Relaxed crystal structures

Sr3Fe2TiO9 (P4/mmm), relaxed in r2SCAN:
{"group": "P4/mmm", "cell": {"a": 3.862, "c": 11.548}, "sites": [["Sr", "1a", 0, 0, 0], ["Sr", "2g", 0, 0, 0.3288], ["Fe", "2h", 0.5, 0.5, 0.165], ["Ti", "1d", 0.5, 0.5, 0.5], ["O", "1c", 0.5, 0.5, 0], ["O", "2e", 0, 0.5, 0.5], ["O", "2h", 0.5, 0.5, 0.33], ["O", "4i", 0, 0.5, 0.1647]]}

Sr3FeRu2O9 (P4/mmm), relaxed in r2SCAN:
{"group": "P4/mmm", "cell": {"a": 3.902, "c": 11.901}, "sites": [["Sr", "1a", 0, 0, 0], ["Sr", "2g", 0, 0, 0.3436], ["Ru", "2h", 0.5, 0.5, 0.1681], ["Fe", "1d", 0.5, 0.5, 0.5], ["O", "1c", 0.5, 0.5, 0], ["O", "2e", 0, 0.5, 0.5], ["O", "2h", 0.5, 0.5, 0.3299], ["O", "4i", 0, 0.5, 0.1643]]}

Sr2CrRuO6 (P4/mmm), relaxed in r2SCAN:
{"group": "P4/mmm", "cell": {"a": 3.896, "c": 7.725}, "sites": [["Sr", "2h", 0.5, 0.5, 0.2325], ["Cr", "1a", 0, 0, 0], ["Ru", "1b", 0, 0, 0.5], ["O", "2f", 0, 0.5, 0], ["O", "2e", 0, 0.5, 0.5], ["O", "2g", 0, 0, 0.2511]]}

Sr2CrRuO6 (P4/mmm), relaxed in r2SCAN:
{"group": "P4/mmm", "cell": {"a": 3.88, "c": 15.583}, "sites": [["Sr", "1c", 0.5, 0.5, 0], ["Sr", "2h", 0.5, 0.5, 0.2368], ["Sr", "1d", 0.5, 0.5, 0.5], ["Cr", "2g", 0, 0, 0.1206], ["Ru", "2g", 0, 0, 0.3711], ["O", "1a", 0, 0, 0], ["O", "1b", 0, 0, 0.5], ["O", "2g", 0, 0, 0.2488], ["O", "4i", 0, 0.5, 0.1246], ["O", "4i", 0, 0.5, 0.3758]]}

Sr2CrRuO6 (P4/mmm), relaxed in r2SCAN:
{"group": "P4/mmm", "cell": {"a": 5.469, "c": 3.921}, "sites": [["Sr", "2e", 0, 0.5, 0.5], ["Cr", "1a", 0, 0, 0], ["Ru", "1c", 0.5, 0.5, 0], ["O", "4j", 0.2507, 0.2507, 0], ["O", "1b", 0, 0, 0.5], ["O", "1d", 0.5, 0.5, 0.5]]}

Sr2CrRuO6 (P4/mmm), relaxed in r2SCAN+U:
{"group": "P4/mmm", "cell": {"a": 5.484, "c": 3.921}, "sites": [["Sr", "2e", 0, 0.5, 0.5], ["Cr", "1a", 0, 0, 0], ["Ru", "1c", 0.5, 0.5, 0], ["O", "4j", 0.2521, 0.2521, 0], ["O", "1b", 0, 0, 0.5], ["O", "1d", 0.5, 0.5, 0.5]]}

Sr2MnRuO6 (P4/mmm), relaxed in r2SCAN:
{"group": "P4/mmm", "cell": {"a": 5.482, "c": 3.913}, "sites": [["Sr", "2e", 0, 0.5, 0.5], ["Mn", "1a", 0, 0, 0], ["Ru", "1c", 0.5, 0.5, 0], ["O", "4j", 0.2476, 0.2476, 0], ["O", "1b", 0, 0, 0.5], ["O", "1d", 0.5, 0.5, 0.5]]}

Sr2CrTcO6 (P4/mmm), relaxed in r2SCAN:
{"group": "P4/mmm", "cell": {"a": 5.49, "c": 3.915}, "sites": [["Sr", "2e", 0, 0.5, 0.5], ["Cr", "1a", 0, 0, 0], ["Tc", "1c", 0.5, 0.5, 0], ["O", "4j", 0.2501, 0.2501, 0], ["O", "1b", 0, 0, 0.5], ["O", "1d", 0.5, 0.5, 0.5]]}

Sr2CoMnO5 (P4/mmm), relaxed in r2SCAN:
{"group": "P4/mmm", "cell": {"a": 5.574, "c": 7.242}, "sites": [["Sr", "4i", 0, 0.5, 0.2536], ["Mn", "1a", 0, 0, 0], ["Co", "1b", 0, 0, 0.5], ["Co", "1c", 0.5, 0.5, 0], ["Mn", "1d", 0.5, 0.5, 0.5], ["O", "4j", 0.2623, 0.2623, 0], ["O", "4k", 0.264, 0.264, 0.5], ["O", "2g", 0, 0, 0.2491]]}

Sr3CrRh2O9 (P4/mmm), relaxed in r2SCAN:
{"group": "P4/mmm", "cell": {"a": 3.93, "c": 11.51}, "sites": [["Sr", "1a", 0, 0, 0], ["Sr", "2g", 0, 0, 0.3411], ["Rh", "2h", 0.5, 0.5, 0.1715], ["Cr", "1d", 0.5, 0.5, 0.5], ["O", "1c", 0.5, 0.5, 0], ["O", "2e", 0, 0.5, 0.5], ["O", "2h", 0.5, 0.5, 0.3398], ["O", "4i", 0, 0.5, 0.1684]]}

Sr2MnFeO5 (P4/mmm), relaxed in r2SCAN:
{"group": "P4/mmm", "cell": {"a": 5.555, "c": 7.37}, "sites": [["Sr", "4i", 0, 0.5, 0.2488], ["Mn", "1a", 0, 0, 0], ["Fe", "1b", 0, 0, 0.5], ["Mn", "1c", 0.5, 0.5, 0], ["Fe", "1d", 0.5, 0.5, 0.5], ["O", "4j", 0.2603, 0.2603, 0], ["O", "4k", 0.2672, 0.2672, 0.5], ["O", "2g", 0, 0, 0.249]]}

Sr3CrIr2O9 (P4/mmm), relaxed in r2SCAN:
{"group": "P4/mmm", "cell": {"a": 3.934, "c": 11.673}, "sites": [["Sr", "1a", 0, 0, 0], ["Sr", "2g", 0, 0, 0.3482], ["Ir", "2h", 0.5, 0.5, 0.1715], ["Cr", "1d", 0.5, 0.5, 0.5], ["O", "1c", 0.5, 0.5, 0], ["O", "2e", 0, 0.5, 0.5], ["O", "2h", 0.5, 0.5, 0.3371], ["O", "4i", 0, 0.5, 0.1627]]}
